Relaxed point defects in In2Te5 (C2/c)

Each is one defect in a periodic cell, named by the atoms that it adds and removes. Nearby atoms may have rearranged, and its site needn't be the most stable one. Unless it was free, the lattice is the bulk crystal's, which may come from another functional.

One Te vacancy (In36Te89, charge -1, atomic moments summing to 0.6 μB), relaxed in HSE06:
125
Lattice="8.3196 -6.4998 0.0065 8.3196 6.4998 0.0065 1.1111 -6.4998 40.7015" pbc="T T T"
Te 5.356 2.216 1.25
Te 5.344 -2.137 1.273
Te 13.661 0.05 1.284
Te 9.617 -4.107 1.711
Te 9.62 0.22 1.734
Te 9.614 4.552 1.697
In 7.886 -6.269 2.272
In 7.878 -1.937 2.289
In 7.884 2.392 2.287
Te 4.685 -3.95 3.334
Te 13.006 -1.759 3.336
Te 4.699 0.4 3.297
In 9.78 -4.104 4.615
In 9.791 0.217 4.645
In 9.789 4.56 4.594
Te 8.042 -6.287 5.129
Te 8.036 -1.953 5.145
Te 8.048 2.388 5.143
Te 4.088 -2.097 5.371
Te 12.416 0.032 5.419
Te 4.082 2.199 5.37
Te 5.795 -4.049 8.032
Te 5.874 0.25 8.091
Te 10.216 -3.648 8.417
Te 1.472 -1.72 8.395
Te 10.036 0.228 8.466
In 3.257 0.444 8.888
In 11.497 2.577 8.892
In 12.558 -1.659 9.134
Te 6.352 2.845 10.043
Te 6.433 -5.85 10.06
Te 6.53 -1.569 10.133
In 9.839 -3.796 11.214
In 1.285 -1.713 11.283
In 9.738 0.369 11.272
Te 11.42 -6.105 11.785
Te 3.067 -3.869 11.778
Te 11.487 -1.697 12.044
Te 7.263 -4.12 12.135
Te 15.33 -1.925 12.136
Te 7.196 0.14 12.241
Te 8.936 -6.466 14.918
Te 8.88 -2.136 14.923
Te 8.921 2.206 14.906
Te 13.298 -4.128 15.155
Te 4.956 -1.96 15.18
Te 13.301 0.239 15.186
In 11.544 -1.94 15.58
In 11.546 -6.271 15.717
In 3.208 -4.112 15.723
Te 8.329 -8.274 16.987
Te 8.325 -3.937 16.998
Te 8.324 0.39 16.975
In 5.132 -6.283 18.032
In 13.449 -4.079 18.015
In 5.129 -1.935 18.038
Te 11.693 -1.943 18.542
Te 11.727 -6.267 18.611
Te 3.402 -4.118 18.616
Te 7.668 -2.126 19.045
Te 7.662 2.201 19.031
Te 7.662 -6.489 19.059
Te 9.972 -8.737 21.598
Te 9.967 -4.406 21.598
Te 9.97 -0.074 21.596
Te 5.942 -4.561 21.99
Te 14.26 -2.394 21.995
Te 5.941 -0.221 21.992
In 12.52 -4.566 22.565
In 4.208 -2.402 22.557
In 12.524 -0.239 22.562
Te 9.341 -6.91 23.642
Te 9.343 -2.577 23.644
Te 9.346 1.755 23.642
In 6.128 -4.57 24.859
In 14.451 -2.401 24.863
In 6.132 -0.227 24.861
Te 4.394 -6.729 25.427
Te 12.713 -4.556 25.436
Te 4.401 -2.389 25.427
Te 8.727 -8.735 25.718
Te 8.723 -4.4 25.721
Te 8.728 -0.066 25.718
Te 2.261 -4.648 28.444
Te 10.588 -2.481 28.45
Te 10.585 -6.818 28.452
Te 6.257 -4.84 28.845
Te 6.254 -0.51 28.846
Te 14.571 -2.674 28.85
In 8.014 -7.027 29.33
In 16.331 -4.856 29.339
In 8.018 -2.69 29.329
Te 11.22 -9.382 30.535
Te 11.213 -5.051 30.539
Te 11.222 -0.714 30.534
In 14.422 -7.029 31.732
In 6.105 -4.858 31.726
In 14.42 -2.689 31.733
Te 7.862 -7.01 32.213
Te 16.178 -4.842 32.22
Te 7.866 -2.676 32.212
Te 11.855 -6.82 32.619
Te 3.538 -4.65 32.615
Te 11.854 -2.48 32.621
Te 5.396 -6.574 35.333
Te 13.711 -4.405 35.34
Te 5.394 -2.238 35.333
Te 9.724 -8.904 35.619
Te 9.722 -4.57 35.622
Te 9.727 -0.235 35.618
In 7.988 -11.079 36.187
In 7.99 -6.747 36.191
In 7.991 -2.407 36.185
Te 13.1 -6.92 37.418
Te 4.792 -4.753 37.412
Te 13.102 -2.587 37.421
In 9.915 -8.916 38.488
In 9.911 -4.579 38.491
In 9.92 -0.247 38.486
Te 8.181 -11.075 39.058
Te 8.181 -6.741 39.063
Te 8.18 -2.403 39.057
Te 12.468 -8.746 39.46
Te 4.151 -6.577 39.456
Te 12.465 -4.413 39.462

One interstitial H atom (HIn36Te90, charge +1), loosely relaxed in r2SCAN+rVV10:
127
Lattice="8.3196 -6.4998 0.0065 8.3196 6.4998 0.0065 1.1111 -6.4998 40.7015" pbc="T T T"
Te 5.282 -2.156 1.262
Te 13.603 0.01 1.268
Te 5.282 2.178 1.26
Te 9.577 -4.216 1.674
Te 9.576 0.108 1.675
Te 9.577 4.444 1.666
In 7.839 -6.385 2.271
In 7.832 -2.055 2.282
In 7.835 2.275 2.273
Te 12.976 -1.97 3.331
Te 4.655 0.198 3.323
Te 12.976 2.361 3.33
In 9.769 -4.224 4.573
In 9.768 0.108 4.575
In 9.774 4.441 4.567
Te 8.028 -6.397 5.145
Te 8.027 2.275 5.147
Te 8.024 -2.063 5.156
Te 4.07 -2.154 5.396
Te 12.387 0.013 5.404
Te 4.067 2.18 5.397
Te 5.907 -4.188 8.08
Te 14.227 -2.021 8.086
Te 5.907 0.146 8.08
Te 9.873 -4.044 8.494
Te 1.553 -1.878 8.486
Te 9.873 0.289 8.494
In 11.647 -1.866 8.996
In 3.326 0.3 8.988
In 11.647 2.467 8.997
Te 6.527 -6.079 10.183
Te 6.528 -1.745 10.182
Te 6.527 2.589 10.182
In 9.727 -4.033 11.386
In 1.406 -1.865 11.377
In 9.726 0.301 11.386
Te 3.181 -4.043 11.881
Te 11.501 -1.878 11.887
Te 3.182 0.289 11.879
Te 7.143 -4.187 12.284
Te 15.462 -2.02 12.29
Te 7.143 0.147 12.284
Te 8.964 -6.485 14.975
Te 8.965 -2.152 14.972
Te 8.964 2.182 14.975
Te 13.327 -4.215 15.228
Te 5.006 -2.049 15.232
Te 13.324 0.122 15.234
In 11.581 -6.377 15.81
In 3.259 -4.21 15.808
In 11.581 -2.045 15.808
Te 8.377 -8.457 17.052
Te 8.375 -4.122 17.053
Te 8.376 0.208 17.053
In 5.196 -6.378 18.103
In 13.518 -4.208 18.105
In 5.193 -2.041 18.108
Te 11.772 -6.374 18.709
Te 3.454 -4.213 18.709
Te 11.772 -2.047 18.706
Te 7.749 -6.487 19.116
Te 7.749 -2.153 19.116
Te 7.749 2.176 19.117
Te 10.016 -8.667 21.581
Te 10.001 -4.326 21.6
Te 10.011 -0.014 21.606
Te 6.007 -4.443 22.021
Te 14.314 -2.284 22.01
Te 5.998 -0.114 22.01
In 12.568 -4.454 22.587
In 4.253 -2.285 22.591
In 12.578 -0.115 22.596
Te 9.391 -6.743 23.636
Te 9.401 -2.374 23.637
Te 9.385 1.948 23.654
In 6.176 -4.436 24.899
In 14.48 -2.279 24.887
In 6.168 -0.104 24.888
Te 4.428 -6.603 25.479
Te 12.738 -4.441 25.476
Te 4.428 -2.268 25.484
Te 8.772 -8.674 25.737
Te 8.79 -4.327 25.764
Te 8.776 0.032 25.755
Te 10.434 -2.437 28.327
Te 10.511 -6.745 28.431
Te 2.218 -4.486 28.361
Te 14.471 -6.858 28.826
Te 6.119 -4.757 28.771
Te 14.475 -2.602 28.819
In 7.896 -6.932 29.285
In 16.297 -4.744 29.309
In 7.859 -2.578 29.283
Te 11.117 -9.039 30.369
Te 11.142 -0.695 30.436
Te 11.137 -4.873 30.558
In 6.047 -4.787 31.635
In 6.05 -9.114 31.708
In 14.37 -6.89 31.722
Te 7.802 -6.913 32.19
Te 16.17 -4.739 32.213
Te 7.774 -2.596 32.181
Te 11.792 -6.686 32.645
Te 3.468 -4.507 32.643
Te 11.776 -2.418 32.605
H 4.185 -3.361 33.711
Te 13.693 -8.541 35.336
Te 5.36 -6.47 35.338
Te 13.673 -4.272 35.338
Te 9.709 -8.747 35.597
Te 9.707 -4.412 35.595
Te 9.712 -0.072 35.6
In 7.961 -10.914 36.196
In 7.967 -6.582 36.198
In 7.977 -2.248 36.183
Te 4.755 -8.819 37.412
Te 4.752 -4.501 37.444
Te 13.044 -6.613 37.501
In 9.9 -8.753 38.489
In 9.884 -4.409 38.488
In 9.89 -0.081 38.49
Te 8.149 -10.906 39.074
Te 8.156 -6.581 39.073
Te 8.137 -2.24 39.063
Te 12.457 -8.628 39.499
Te 4.132 -6.453 39.484
Te 12.448 -4.3 39.492

One interstitial H atom (HIn36Te90, charge -1), loosely relaxed in r2SCAN+rVV10:
127
Lattice="8.3196 -6.4998 0.0065 8.3196 6.4998 0.0065 1.1111 -6.4998 40.7015" pbc="T T T"
Te 5.392 -2.487 0.855
Te 13.58 -0.044 1.274
Te 5.149 2.24 1.394
Te 9.5 0.122 1.641
Te 9.569 -4.217 1.677
Te 9.539 4.424 1.656
In 7.754 -2.072 2.168
In 7.819 -6.384 2.252
H 4.68 -0.878 2.342
In 7.745 2.289 2.253
Te 12.97 2.291 3.123
Te 12.887 -1.966 3.524
Te 4.502 0.316 3.551
In 9.653 0.103 4.545
In 9.789 -4.199 4.566
In 9.711 4.413 4.559
Te 7.894 -2.065 5.04
Te 8.02 -6.366 5.131
Te 7.92 2.287 5.137
Te 4.024 -2.159 5.305
Te 12.29 0.236 5.36
Te 12.086 -3.612 5.921
Te 5.843 0.191 8.124
Te 5.881 -4.182 8.153
Te 14.286 -1.898 8.25
Te 1.524 -1.891 8.522
Te 9.825 0.256 8.478
Te 9.698 -4.114 8.671
In 11.566 -1.977 8.777
In 3.266 0.311 9.036
In 11.597 2.433 8.994
Te 6.48 -1.735 10.208
Te 6.496 -6.056 10.295
Te 6.519 2.61 10.26
In 1.397 -1.885 11.408
In 9.715 0.227 11.358
In 9.7 -4.03 11.526
Te 11.516 -1.895 11.841
Te 3.136 -4.086 11.89
Te 3.163 0.267 11.947
Te 7.142 0.163 12.315
Te 7.1 -4.126 12.4
Te 15.469 -2.001 12.376
Te 8.958 -6.467 15.004
Te 8.969 -2.134 14.997
Te 8.965 2.186 14.991
Te 13.333 -4.2 15.239
Te 5.009 -2.023 15.238
Te 13.339 0.144 15.236
In 11.58 -6.356 15.814
In 3.266 -4.191 15.802
In 11.595 -2.02 15.789
Te 8.373 -8.438 17.075
Te 8.377 -4.092 17.072
Te 8.381 0.228 17.074
In 5.197 -6.362 18.107
In 13.513 -4.194 18.117
In 5.191 -2.028 18.115
Te 11.768 -6.363 18.716
Te 3.451 -4.201 18.706
Te 11.771 -2.03 18.7
Te 7.738 -6.48 19.143
Te 7.735 -2.143 19.146
Te 7.736 2.184 19.143
Te 9.992 -8.666 21.597
Te 9.991 -4.331 21.598
Te 9.991 0 21.598
Te 5.97 -4.454 22.022
Te 14.288 -2.288 22.026
Te 5.969 -0.121 22.025
In 12.542 -4.458 22.614
In 4.223 -2.292 22.607
In 12.543 -0.126 22.612
Te 9.36 -6.719 23.661
Te 9.36 -2.384 23.661
Te 9.362 1.948 23.662
In 6.145 -4.458 24.912
In 14.464 -2.29 24.916
In 6.144 -0.123 24.913
Te 4.397 -6.619 25.492
Te 12.717 -4.451 25.5
Te 4.397 -2.286 25.493
Te 8.758 -8.665 25.751
Te 8.759 -4.332 25.752
Te 8.758 0.005 25.754
Te 10.613 -6.669 28.414
Te 2.295 -4.499 28.409
Te 10.613 -2.332 28.416
Te 14.572 -6.821 28.838
Te 6.253 -4.655 28.831
Te 14.575 -2.488 28.835
In 8.034 -6.832 29.322
In 16.354 -4.667 29.324
In 8.033 -2.499 29.322
Te 11.239 -9.129 30.53
Te 11.241 -4.802 30.533
Te 11.241 -0.467 30.533
In 6.129 -9.003 31.729
In 14.449 -6.836 31.741
In 6.126 -4.668 31.733
Te 7.904 -6.824 32.208
Te 16.228 -4.656 32.211
Te 7.907 -2.493 32.208
Te 11.864 -6.678 32.631
Te 3.542 -4.506 32.624
Te 11.867 -2.347 32.63
Te 5.398 -6.544 35.279
Te 13.747 -4.384 35.274
Te 5.401 -2.21 35.272
Te 9.756 -8.818 35.532
Te 9.744 -4.502 35.519
Te 9.778 -0.202 35.477
In 8.052 -11.03 36.095
In 8.002 -6.669 36.142
In 8.008 -2.338 36.131
Te 13.114 -6.77 37.382
Te 4.797 -4.603 37.388
Te 13.141 -2.454 37.388
In 9.923 -8.851 38.429
In 9.946 -4.512 38.408
In 10.002 -0.196 38.373
Te 8.225 -11.06 38.961
Te 8.192 -6.658 39.017
Te 8.219 -2.325 39.001
Te 12.484 -8.717 39.438
Te 4.21 -6.568 39.442
Te 12.494 -4.403 39.437

One interstitial H atom (HIn36Te90, atomic moments summing to 0.6 μB), loosely relaxed in r2SCAN+rVV10:
127
Lattice="8.3196 -6.4998 0.0065 8.3196 6.4998 0.0065 1.1111 -6.4998 40.7015" pbc="T T T"
Te 5.373 -2.492 0.986
Te 13.592 0.001 1.288
Te 5.207 2.243 1.339
Te 9.588 -4.217 1.682
Te 9.514 0.136 1.653
Te 9.58 4.45 1.671
H 4.763 -1.02 2.083
In 7.818 -2.069 2.221
In 7.839 -6.381 2.269
In 7.793 2.324 2.268
Te 12.932 2.263 3.312
Te 12.918 -1.97 3.403
Te 4.606 0.341 3.467
In 9.729 -4.188 4.584
In 9.673 0.134 4.553
In 9.739 4.449 4.575
Te 7.92 -2.037 5.094
Te 7.998 -6.377 5.153
Te 7.953 2.31 5.153
Te 4.045 -2.149 5.357
Te 12.299 0.109 5.405
Te 12.226 -3.969 5.674
Te 5.865 -4.185 8.118
Te 14.194 -1.984 8.15
Te 5.849 0.151 8.104
Te 1.502 -1.894 8.514
Te 9.819 0.262 8.518
Te 9.803 -4.058 8.57
In 11.596 -1.894 9.03
In 3.272 0.286 9.024
In 11.594 2.446 9.009
Te 6.484 -6.087 10.225
Te 6.477 -1.763 10.205
Te 6.478 2.567 10.221
In 1.359 -1.896 11.409
In 9.681 0.273 11.413
In 9.676 -4.058 11.451
Te 3.137 -4.069 11.895
Te 11.456 -1.896 11.925
Te 3.135 0.26 11.917
Te 7.083 -4.172 12.33
Te 15.415 -2.024 12.323
Te 7.091 0.154 12.303
Te 8.959 -6.487 14.988
Te 8.961 -2.153 14.99
Te 8.963 2.181 14.986
Te 13.319 -4.206 15.243
Te 5.003 -2.036 15.237
Te 13.323 0.129 15.244
In 11.573 -6.369 15.826
In 3.259 -4.2 15.816
In 11.577 -2.033 15.823
Te 8.369 -8.446 17.075
Te 8.368 -4.111 17.076
Te 8.371 0.222 17.074
In 5.189 -6.37 18.119
In 13.508 -4.204 18.124
In 5.188 -2.035 18.117
Te 11.762 -6.373 18.718
Te 3.445 -4.206 18.709
Te 11.764 -2.041 18.716
Te 7.741 -6.484 19.134
Te 7.741 -2.148 19.133
Te 7.74 2.182 19.134
Te 9.991 -8.669 21.603
Te 9.99 -4.336 21.603
Te 9.991 -0.003 21.603
Te 5.969 -4.449 22.019
Te 14.289 -2.284 22.025
Te 5.969 -0.116 22.02
In 12.543 -4.453 22.617
In 4.224 -2.286 22.611
In 12.544 -0.12 22.617
Te 9.363 -6.716 23.663
Te 9.361 -2.382 23.662
Te 9.365 1.951 23.663
In 6.154 -4.451 24.909
In 14.473 -2.285 24.915
In 6.154 -0.119 24.909
Te 4.409 -6.613 25.493
Te 12.729 -4.447 25.499
Te 4.409 -2.28 25.494
Te 8.767 -8.668 25.753
Te 8.767 -4.335 25.753
Te 8.767 -0.001 25.753
Te 10.626 -6.664 28.424
Te 2.307 -4.497 28.416
Te 10.626 -2.331 28.424
Te 14.583 -6.815 28.838
Te 6.265 -4.648 28.832
Te 14.584 -2.482 28.838
In 8.043 -6.826 29.319
In 16.363 -4.66 29.323
In 8.043 -2.493 29.319
Te 11.249 -9.121 30.528
Te 11.251 -4.789 30.529
Te 11.251 -0.455 30.528
In 6.13 -8.993 31.723
In 14.45 -6.825 31.729
In 6.13 -4.658 31.723
Te 7.906 -6.815 32.214
Te 16.227 -4.648 32.218
Te 7.906 -2.481 32.214
Te 11.869 -6.666 32.634
Te 3.549 -4.498 32.626
Te 11.869 -2.332 32.633
Te 5.379 -6.537 35.297
Te 13.708 -4.369 35.293
Te 5.383 -2.208 35.288
Te 9.75 -8.805 35.537
Te 9.743 -4.473 35.526
Te 9.754 -0.153 35.528
In 8.011 -10.986 36.101
In 8.001 -6.644 36.115
In 7.999 -2.312 36.126
Te 13.11 -6.755 37.382
Te 4.79 -4.583 37.385
Te 13.114 -2.422 37.388
In 9.924 -8.809 38.42
In 9.918 -4.481 38.408
In 9.961 -0.175 38.411
Te 8.214 -11.007 38.988
Te 8.176 -6.635 39.01
Te 8.185 -2.308 39.018
Te 12.461 -4.39 39.435
Te 12.471 -8.695 39.451
Te 4.179 -6.54 39.454

One interstitial C atom (CIn36Te90, charge +2), loosely relaxed in r2SCAN+rVV10:
127
Lattice="8.3196 -6.4998 0.0065 8.3196 6.4998 0.0065 1.1111 -6.4998 40.7015" pbc="T T T"
Te 5.271 -2.109 1.196
Te 13.588 0.044 1.21
Te 5.273 2.193 1.197
Te 9.557 0.169 1.564
Te 9.565 4.522 1.645
Te 9.56 -4.179 1.654
In 7.824 -2.009 2.214
In 7.824 2.356 2.213
In 7.8 -6.326 2.264
Te 4.646 -4.069 3.286
Te 12.969 -1.931 3.29
Te 4.646 0.245 3.287
In 9.807 0.181 4.51
In 9.772 -4.157 4.57
In 9.774 4.513 4.564
Te 8.019 -6.33 5.129
Te 8.034 -1.97 5.077
Te 8.033 2.319 5.076
Te 4.082 -2.112 5.366
Te 12.417 0.056 5.354
Te 4.083 2.22 5.36
Te 5.894 -4.169 8.042
Te 14.218 -2.001 8.048
Te 5.893 0.168 8.043
Te 1.545 -1.862 8.447
Te 9.863 -4.025 8.454
Te 9.868 0.305 8.451
In 11.64 -1.852 8.966
In 3.314 0.317 8.959
In 11.637 2.482 8.968
Te 6.506 -1.733 10.15
Te 6.512 -6.069 10.154
Te 6.507 2.596 10.153
In 9.709 -4.015 11.357
In 1.39 -1.851 11.35
In 9.708 0.316 11.353
Te 3.162 -4.028 11.846
Te 3.161 0.307 11.844
Te 11.483 -1.86 11.85
Te 7.121 -4.163 12.245
Te 7.12 0.171 12.243
Te 15.441 -1.996 12.251
Te 8.973 -6.482 14.961
Te 8.973 -2.151 14.958
Te 8.972 2.186 14.962
Te 13.332 -4.2 15.234
Te 5.01 -2.033 15.234
Te 13.329 0.134 15.24
In 11.585 -6.361 15.814
In 3.263 -4.196 15.811
In 11.584 -2.031 15.813
Te 8.393 -8.453 17.046
Te 8.392 -4.121 17.041
Te 8.389 0.211 17.044
In 5.209 -6.366 18.109
In 13.535 -4.196 18.109
In 5.21 -2.029 18.11
Te 11.789 -6.363 18.714
Te 3.47 -4.201 18.714
Te 11.788 -2.038 18.714
Te 7.769 -6.48 19.109
Te 7.77 -2.149 19.107
Te 7.772 2.182 19.109
Te 10.039 -8.659 21.626
Te 10.019 -4.324 21.654
Te 10.027 -0.015 21.66
Te 14.341 -2.27 22.037
Te 6.027 -0.108 22.03
Te 6.039 -4.443 22.057
In 12.599 -4.447 22.61
In 4.285 -2.283 22.616
In 12.603 -0.107 22.637
Te 9.435 -6.726 23.68
Te 9.431 -2.372 23.702
Te 9.421 1.967 23.692
In 6.226 -4.432 24.936
In 14.523 -2.275 24.909
In 6.206 -0.096 24.904
Te 4.482 -6.596 25.529
Te 12.777 -4.436 25.507
Te 4.475 -2.267 25.514
Te 8.806 -8.654 25.792
Te 8.825 -4.336 25.846
Te 8.808 0.042 25.803
Te 2.341 -4.577 28.4
Te 10.651 -2.408 28.362
Te 10.769 -6.838 28.493
Te 14.626 -2.574 28.842
Te 6.31 -0.431 28.849
Te 6.317 -4.787 29.077
In 8.135 -6.964 29.284
In 16.387 -4.761 29.32
In 8.092 -2.597 29.322
Te 11.342 -0.593 30.436
Te 11.324 -9.237 30.472
Te 11.332 -4.919 30.592
In 6.201 -9.051 31.712
In 14.511 -6.965 31.731
In 6.617 -4.808 31.941
Te 8.212 -7.097 32.222
Te 16.226 -4.756 32.242
Te 8.125 -2.471 32.258
Te 11.93 -2.381 32.612
Te 11.952 -6.755 32.683
Te 3.115 -4.665 32.841
C 5.015 -5.12 33.392
Te 5.22 -6.32 35.069
Te 13.601 -8.643 35.312
Te 13.592 -4.365 35.334
Te 9.63 -8.783 35.531
Te 9.694 -4.366 35.541
Te 9.642 -0.128 35.627
In 7.944 -6.537 35.901
In 7.902 -10.962 36.169
In 7.885 -2.27 36.189
Te 12.999 -6.682 37.291
Te 12.933 -2.504 37.463
Te 4.534 -4.358 37.641
In 9.683 -8.725 38.421
In 9.706 -4.464 38.453
In 9.758 -0.116 38.527
Te 7.87 -6.583 38.828
Te 8.021 -10.927 39.049
Te 7.999 -2.275 39.064
Te 12.284 -8.659 39.444
Te 4 -6.454 39.521
Te 12.276 -4.335 39.504

One interstitial C atom (CIn36Te90, charge +4), loosely relaxed in r2SCAN+rVV10:
127
Lattice="8.3196 -6.4998 0.0065 8.3196 6.4998 0.0065 1.1111 -6.4998 40.7015" pbc="T T T"
C 6.161 -0.02 0.134
Te 5.755 -1.875 1.041
Te 5.673 1.798 1.05
Te 13.924 0.065 1.322
Te 9.916 -4.194 1.753
Te 9.894 0.123 1.838
Te 9.859 4.412 1.755
In 8.189 -6.366 2.326
In 8.181 -2.055 2.461
In 8.117 2.269 2.456
Te 13.333 -1.881 3.306
Te 4.916 -4.29 3.53
Te 4.908 0.063 3.469
In 10.121 -4.197 4.645
In 10.05 4.459 4.637
In 10.132 0.121 4.721
Te 8.356 -6.357 5.217
Te 8.388 -2.052 5.33
Te 8.366 2.271 5.326
Te 4.446 2.16 5.437
Te 4.391 -2.125 5.482
Te 12.899 0.077 5.523
Te 14.01 -2.133 8.008
Te 5.718 -4.266 8.054
Te 5.786 0.045 8.132
Te 9.738 -4.212 8.529
Te 1.418 -2.016 8.516
Te 9.769 0.134 8.539
In 11.494 -2.054 9.094
In 3.19 0.143 9.061
In 11.485 2.332 9.091
Te 6.349 -6.301 10.194
Te 6.374 -1.907 10.199
Te 6.38 2.349 10.238
In 9.554 -4.219 11.433
In 1.246 -2.006 11.428
In 9.618 0.141 11.454
Te 3.029 0.132 11.935
Te 11.33 -2.065 11.952
Te 11.343 2.326 11.951
Te 6.944 -4.345 12.272
Te 15.261 -2.098 12.271
Te 6.986 0.09 12.278
Te 8.799 -2.224 14.935
Te 8.816 -6.53 14.97
Te 8.806 2.161 14.95
Te 13.152 -4.267 15.249
Te 4.835 -2.111 15.231
Te 13.143 0.053 15.241
In 3.09 -4.267 15.838
In 11.398 -2.104 15.846
In 11.423 -6.436 15.853
Te 8.212 0.138 17.049
Te 8.228 -8.524 17.056
Te 8.22 -4.21 17.055
In 5.066 -6.427 18.111
In 13.387 -4.261 18.126
In 5.075 -2.095 18.11
Te 11.655 -6.433 18.736
Te 3.335 -4.258 18.722
Te 11.649 -2.095 18.733
Te 7.634 -6.515 19.115
Te 7.65 -2.168 19.097
Te 7.643 2.129 19.104
Te 9.971 -8.628 21.611
Te 9.975 -4.31 21.603
Te 9.979 0.043 21.615
Te 5.957 -4.387 21.991
Te 14.279 -2.233 22.001
Te 5.958 -0.066 22
In 12.543 -4.402 22.614
In 4.217 -2.227 22.613
In 12.555 -0.062 22.613
Te 9.369 -6.612 23.666
Te 9.375 -2.291 23.651
Te 9.384 2.028 23.66
In 6.184 -4.39 24.877
In 14.5 -2.231 24.889
In 6.184 -0.065 24.889
Te 4.449 -6.552 25.485
Te 12.765 -4.391 25.492
Te 4.444 -2.224 25.49
Te 8.78 -8.584 25.785
Te 8.796 -4.28 25.752
Te 8.8 0.038 25.757
Te 10.745 -6.538 28.437
Te 2.361 -4.363 28.409
Te 10.675 -2.211 28.406
Te 6.286 -8.859 28.844
Te 14.627 -6.664 28.836
Te 6.305 -4.49 28.821
In 8.073 -6.694 28.958
In 16.422 -4.524 29.331
In 8.095 -2.329 29.315
Te 11.307 -8.98 30.535
Te 11.295 -4.616 30.545
Te 11.282 -0.294 30.499
In 6.144 -8.875 31.715
In 14.475 -6.686 31.715
In 6.156 -4.505 31.693
Te 7.94 -6.683 32.145
Te 16.249 -4.509 32.237
Te 7.927 -2.344 32.221
Te 11.895 -6.542 32.645
Te 3.579 -4.404 32.628
Te 11.883 -2.193 32.624
In 7.974 -6.557 35.092
Te 13.597 -8.671 35.312
Te 5.225 -6.466 35.345
Te 13.615 -4.291 35.296
Te 9.678 -0.064 35.502
Te 9.697 -8.733 35.636
Te 9.697 -4.377 35.582
In 7.917 -10.922 36.091
In 7.908 -2.214 36.086
Te 13.023 -6.702 37.385
Te 4.753 -4.52 37.436
Te 13.059 -2.389 37.413
In 9.877 -0.089 38.372
In 9.816 -8.79 38.505
In 9.826 -4.356 38.454
Te 7.989 -6.553 38.885
Te 8.09 -10.959 39.005
Te 8.09 -2.201 38.998
Te 12.381 -8.587 39.491
Te 4.057 -6.475 39.494
Te 12.392 -4.348 39.461

One interstitial C atom (CIn36Te90), loosely relaxed in r2SCAN+rVV10:
127
Lattice="8.3196 -6.4998 0.0065 8.3196 6.4998 0.0065 1.1111 -6.4998 40.7015" pbc="T T T"
Te 13.762 -0.071 1.225
Te 5.377 2.218 1.288
Te 5.317 -2.208 1.357
Te 9.684 4.449 1.503
Te 9.622 0.051 1.681
Te 9.76 -4.24 1.752
In 7.965 2.304 2.226
In 7.993 -6.411 2.277
In 7.905 -2.144 2.305
Te 13.098 -1.806 3.312
Te 4.858 0.137 3.253
Te 12.816 2.443 3.645
In 10.319 4.233 4.331
In 9.756 0.042 4.569
In 9.87 -4.366 4.661
Te 8.262 -6.624 5.104
Te 8.25 2.383 5.093
Te 8.11 -2.185 5.172
Te 12.39 0.094 5.423
Te 4.207 2.045 5.671
Te 4.257 -1.591 5.848
C 4.285 0.333 7.044
Te 6.295 0.353 7.885
Te 5.75 -4.121 8.064
Te 14.108 -1.935 8.13
Te 9.531 -3.843 8.457
Te 1.227 -1.952 8.461
Te 9.811 0.341 8.484
In 2.827 0.363 8.702
In 11.507 -1.867 8.995
In 11.501 2.574 9.002
Te 6.389 -1.646 10.098
Te 6.342 -6.035 10.152
Te 6.4 2.606 10.184
In 1.196 -1.81 11.343
In 9.519 -3.974 11.353
In 9.603 0.34 11.38
Te 11.335 -6.143 11.625
Te 3.013 -3.963 11.878
Te 11.35 -1.863 11.876
Te 6.914 -4.024 12.215
Te 15.283 -1.984 12.329
Te 6.992 0.203 12.251
Te 8.96 -6.465 14.899
Te 8.954 -2.133 14.944
Te 8.949 2.178 14.937
Te 13.303 -4.194 15.19
Te 4.981 -2.023 15.194
Te 13.312 0.147 15.198
In 11.557 -6.349 15.785
In 3.24 -4.188 15.786
In 11.569 -2.014 15.788
Te 8.352 -8.434 17.006
Te 8.359 -4.102 17.019
Te 8.358 0.221 17.026
In 5.183 -6.358 18.072
In 13.498 -4.193 18.071
In 5.178 -2.025 18.073
Te 11.755 -6.362 18.674
Te 3.441 -4.197 18.677
Te 11.761 -2.029 18.679
Te 7.743 -6.476 19.073
Te 7.729 -2.154 19.09
Te 7.735 2.208 19.074
Te 9.973 -8.67 21.593
Te 9.973 -4.337 21.591
Te 9.971 -0.004 21.591
Te 5.952 -4.456 22.005
Te 14.272 -2.285 22.012
Te 5.952 -0.12 22.003
In 12.527 -4.458 22.604
In 4.208 -2.293 22.597
In 12.525 -0.126 22.605
Te 9.347 -6.718 23.658
Te 9.347 -2.385 23.656
Te 9.347 1.948 23.656
In 6.14 -4.46 24.899
In 14.46 -2.292 24.905
In 6.141 -0.124 24.898
Te 4.394 -6.62 25.482
Te 12.714 -4.453 25.487
Te 4.397 -2.286 25.479
Te 8.754 -8.67 25.747
Te 8.754 -4.336 25.747
Te 8.755 -0.004 25.746
Te 10.624 -6.672 28.426
Te 2.305 -4.508 28.42
Te 10.626 -2.339 28.426
Te 6.268 -4.665 28.843
Te 6.269 -0.331 28.842
Te 14.588 -2.498 28.851
In 8.046 -6.843 29.337
In 16.366 -4.676 29.346
In 8.046 -2.51 29.332
Te 11.249 -9.137 30.537
Te 11.245 -4.806 30.539
Te 11.248 -0.468 30.537
In 6.125 -9.009 31.74
In 14.448 -6.844 31.745
In 6.129 -4.677 31.739
Te 7.905 -6.834 32.231
Te 16.223 -4.664 32.239
Te 7.906 -2.499 32.226
Te 11.866 -6.682 32.645
Te 3.545 -4.512 32.637
Te 11.863 -2.344 32.647
Te 5.398 -6.532 35.325
Te 13.716 -4.372 35.33
Te 5.411 -2.203 35.298
Te 9.745 -8.828 35.614
Te 9.772 -4.498 35.558
Te 9.758 -0.137 35.583
In 8.027 -2.329 36.14
In 7.997 -10.997 36.197
In 8.011 -6.651 36.176
Te 4.819 -8.913 37.414
Te 13.134 -6.764 37.417
Te 4.808 -4.566 37.409
In 9.978 -4.501 38.439
In 9.936 -8.816 38.496
In 9.963 -0.175 38.463
Te 8.215 -2.34 39.024
Te 8.216 -11.006 39.099
Te 8.205 -6.634 39.065
Te 12.506 -8.711 39.485
Te 4.198 -6.519 39.469
Te 12.527 -4.398 39.472
